Relaxed structures: Fm-3m PbF2(111) on R-3c Ga2O3(0001)

4 cells of PbF2(111) on 3 of Ga2O3(0001), with [01-1] along [10-10]; the film is strained by +3.6% and +3.6% in the plane and −3.6% along its normal. The learned potential PET-MAD placed the film on the substrate, for up to three pairs of terminations. DFT then relaxed up to 6 Å on each side of the interface, with the rest of the substrate held and the rest of the film rigid, and the same atoms of each slab alone.

The interface (48 F, 48 Ga, 72 O and 24 Pb atoms), relaxed in r2SCAN+rVV10:
192
Lattice="0 8.6351 0 -7.4782 -4.3175 0 0 0 50.4" pbc="T T F"
Ga -2.493 -1.439 7.478
Ga -4.986 2.878 7.478
Ga 0 2.878 7.478
O -5.712 -1.377 7.612
O -3.431 0.06 7.613
O -5.817 1.317 7.613
O -0.831 1.317 7.613
O -3.219 2.94 7.612
O -5.924 4.377 7.613
O -0.939 4.377 7.613
O -3.324 5.635 7.613
O -0.726 7.258 7.612
Ga -4.987 -2.879 8.502
Ga -2.494 1.438 8.502
Ga -0.001 5.756 8.502
Ga -4.986 0 8.855
Ga -0.001 0 8.855
Ga -2.493 4.318 8.855
O -6.526 -2.884 9.853
O -4.22 -1.541 9.851
O -6.703 0.106 9.851
O -1.718 0.107 9.851
O -4.033 1.434 9.853
O -6.713 2.776 9.851
O -1.727 2.776 9.851
O -4.21 4.424 9.851
O -1.54 5.751 9.853
Ga -2.494 -1.439 10.708
Ga -4.986 2.879 10.708
Ga -0.001 2.879 10.708
Ga -4.986 -2.878 11.271
Ga -2.493 1.44 11.271
Ga 0 5.757 11.271
O -5.966 -1.439 12.102
O -3.249 -0.129 12.102
O -5.742 1.568 12.102
O -0.756 1.568 12.102
O -3.473 2.878 12.102
O -5.742 4.188 12.102
O -0.756 4.188 12.102
O -3.249 5.886 12.102
O -0.98 7.196 12.102
Ga -4.986 0 12.926
Ga 0 0 12.926
Ga -2.493 4.318 12.926
Ga -2.493 -1.439 13.515
Ga -4.986 2.878 13.515
Ga 0 2.878 13.515
O -6.722 -3.008 14.339
O -4.229 -1.31 14.339
O -6.498 0 14.339
O -1.513 0 14.339
O -4.229 1.31 14.339
O -6.722 3.008 14.339
O -1.736 3.008 14.339
O -4.005 4.318 14.339
O -1.736 5.628 14.339
Ga -4.986 -2.878 15.163
Ga -2.493 1.439 15.163
Ga 0 5.757 15.163
Ga -4.986 0 15.752
Ga 0 0 15.752
Ga -2.493 4.318 15.752
O -5.742 -1.568 16.576
O -3.249 0.129 16.576
O -5.966 1.439 16.576
O -0.98 1.439 16.576
O -3.249 2.749 16.576
O -5.742 4.447 16.576
O -0.756 4.447 16.576
O -3.473 5.757 16.576
O -0.756 7.067 16.576
Ga -2.493 -1.439 17.4
Ga -4.986 2.878 17.4
Ga 0 2.878 17.4
Ga -4.986 -2.878 17.989
Ga -2.493 1.439 17.989
Ga 0 5.757 17.989
O -6.723 -2.749 18.803
O -4.01 -1.431 18.814
O -6.712 -0.13 18.814
O -1.736 -0.129 18.802
O -4.233 1.561 18.814
O -6.497 2.878 18.801
O -1.512 2.884 18.799
O -4.224 4.186 18.799
O -1.741 5.882 18.8
Ga -7.477 4.316 19.597
Ga -2.493 4.317 19.621
Ga -4.985 0.001 19.652
Ga -7.471 -1.436 20.207
Ga -2.498 -1.435 20.209
Ga -4.984 2.873 20.209
O -0.783 1.338 21.036
O -3.254 2.981 21.04
O -5.936 4.327 21.028
O -0.951 4.32 21.047
O -3.268 5.653 21.044
O -0.762 7.293 21.028
O -5.743 -1.336 21.08
O -3.45 0.008 21.078
O -5.763 1.326 21.074
Ga -2.506 1.451 22.035
Ga -0.006 5.742 22.031
Ga -4.969 5.758 22.033
Ga -0.003 0 22.308
Ga -4.982 0.003 22.435
Ga -2.496 4.32 22.378
O -6.521 -2.981 23.274
O -4.226 -1.488 23.344
O -6.656 0.093 23.331
O -1.635 0.159 23.281
O -4.07 1.412 23.321
O -6.804 2.823 23.276
O -1.791 2.817 23.287
O -4.151 4.458 23.269
O -1.541 5.679 23.273
Ga -0.013 2.823 23.566
Ga -5.035 2.922 23.587
Ga -2.429 7.209 23.598
F -0.066 2.632 25.479
F -5.149 3.076 25.49
F -2.232 7.229 25.502
Pb 0 8.629 25.79
Pb -4.431 -2.334 26.02
Pb -3.022 2.027 25.983
Pb -0.038 4.996 26.027
F -5.103 -0.128 26.417
F -2.338 4.215 26.41
F -1.57 0.64 27.345
F -6.228 -3.19 27.381
F -7.19 2.687 27.382
F -3.894 2.126 28.12
F -3.737 -1.942 28.177
F -7.34 -0.041 28.206
Pb -4.975 0.074 29.108
Pb -1.075 2.118 29.315
Pb -5.131 4.281 29.313
Pb -1.252 6.684 29.32
F -7.469 -4.276 29.82
F -6.221 -2.111 30.004
F -2.482 0.047 30.004
F -6.221 2.206 30.004
F -2.482 4.365 30.004
F -4.976 0.05 31.737
F -1.236 2.208 31.737
F -4.976 4.367 31.737
F -1.236 6.526 31.737
Pb -6.22 -2.108 32.51
Pb -2.48 0.05 32.51
Pb -6.22 2.209 32.51
Pb -2.48 4.368 32.51
F -7.468 -4.27 33.282
F -3.728 -2.111 33.282
F -7.468 0.047 33.282
F -3.728 2.206 33.282
F -6.222 -2.109 35.016
F -2.483 0.05 35.016
F -6.222 2.208 35.016
F -2.483 4.367 35.016
Pb -7.466 -4.267 35.788
Pb -3.727 -2.108 35.788
Pb -7.466 0.05 35.788
Pb -3.727 2.209 35.788
F -4.975 0.047 36.561
F -1.236 2.206 36.561
F -4.975 4.365 36.561
F -1.236 6.524 36.561
F -7.468 -4.268 38.294
F -3.729 -2.109 38.294
F -7.468 0.05 38.294
F -3.729 2.208 38.294
Pb -4.979 0.046 39.092
Pb -1.24 2.205 39.092
Pb -4.979 4.364 39.092
Pb -1.24 6.523 39.092
F -6.224 -2.109 39.968
F -2.485 0.05 39.968
F -6.224 2.209 39.968
F -2.485 4.368 39.968
F -4.977 0.06 41.492
F -1.238 2.219 41.492
F -4.977 4.378 41.492
F -1.238 6.536 41.492
Pb -6.225 -2.116 42.343
Pb -2.486 0.042 42.343
Pb -6.225 2.201 42.343
Pb -2.486 4.36 42.343
F -7.473 -4.258 42.81
F -3.733 -2.1 42.81
F -7.473 0.059 42.81
F -3.733 2.218 42.81

The strained slab of Fm-3m PbF2(111) alone (48 F and 24 Pb atoms), relaxed in r2SCAN+rVV10:
72
Lattice="0 8.6351 0 -7.4782 -4.3175 0 0 0 30.72" pbc="T T F"
F -6.22 -2.115 6.754
F -2.481 0.044 6.754
F -6.22 2.202 6.755
F -2.481 4.361 6.755
Pb -7.476 -4.278 7.2
Pb -3.737 -2.12 7.2
Pb -7.476 0.038 7.2
Pb -3.737 2.197 7.201
F -4.972 0.044 8.029
F -1.232 2.203 8.03
F -4.972 4.362 8.03
F -1.233 6.52 8.029
F -7.469 -4.278 9.56
F -3.73 -2.119 9.56
F -7.469 0.039 9.56
F -3.73 2.198 9.561
Pb -4.978 0.041 10.427
Pb -1.238 2.2 10.427
Pb -4.977 4.359 10.427
Pb -1.238 6.517 10.427
F -6.222 -2.12 11.212
F -2.483 0.039 11.212
F -6.222 2.198 11.212
F -2.483 4.356 11.212
F -4.977 0.041 12.945
F -1.238 2.2 12.945
F -4.977 4.359 12.945
F -1.238 6.517 12.945
Pb -6.221 -2.117 13.718
Pb -2.482 0.042 13.718
Pb -6.221 2.201 13.718
Pb -2.482 4.359 13.718
F -7.469 -4.279 14.491
F -3.73 -2.12 14.491
F -7.469 0.039 14.491
F -3.73 2.198 14.491
F -6.223 -2.118 16.224
F -2.484 0.041 16.224
F -6.223 2.2 16.224
F -2.484 4.359 16.224
Pb -7.467 -4.276 16.997
Pb -3.728 -2.117 16.997
Pb -7.467 0.042 16.997
Pb -3.728 2.201 16.997
F -4.976 0.039 17.769
F -1.237 2.198 17.769
F -4.976 4.356 17.769
F -1.237 6.515 17.769
F -7.47 -4.277 19.503
F -3.73 -2.118 19.503
F -7.47 0.041 19.503
F -3.73 2.2 19.503
Pb -4.98 0.038 20.3
Pb -1.241 2.197 20.3
Pb -4.98 4.356 20.3
Pb -1.241 6.514 20.3
F -6.225 -2.117 21.176
F -2.486 0.042 21.176
F -6.225 2.2 21.176
F -2.486 4.359 21.176
F -4.979 0.051 22.7
F -1.239 2.21 22.7
F -4.979 4.369 22.7
F -1.239 6.528 22.7
Pb -6.227 -2.125 23.551
Pb -2.487 0.034 23.551
Pb -6.227 2.193 23.551
Pb -2.487 4.351 23.551
F -7.474 -4.267 24.018
F -3.734 -2.108 24.018
F -7.474 0.05 24.018
F -3.734 2.209 24.018
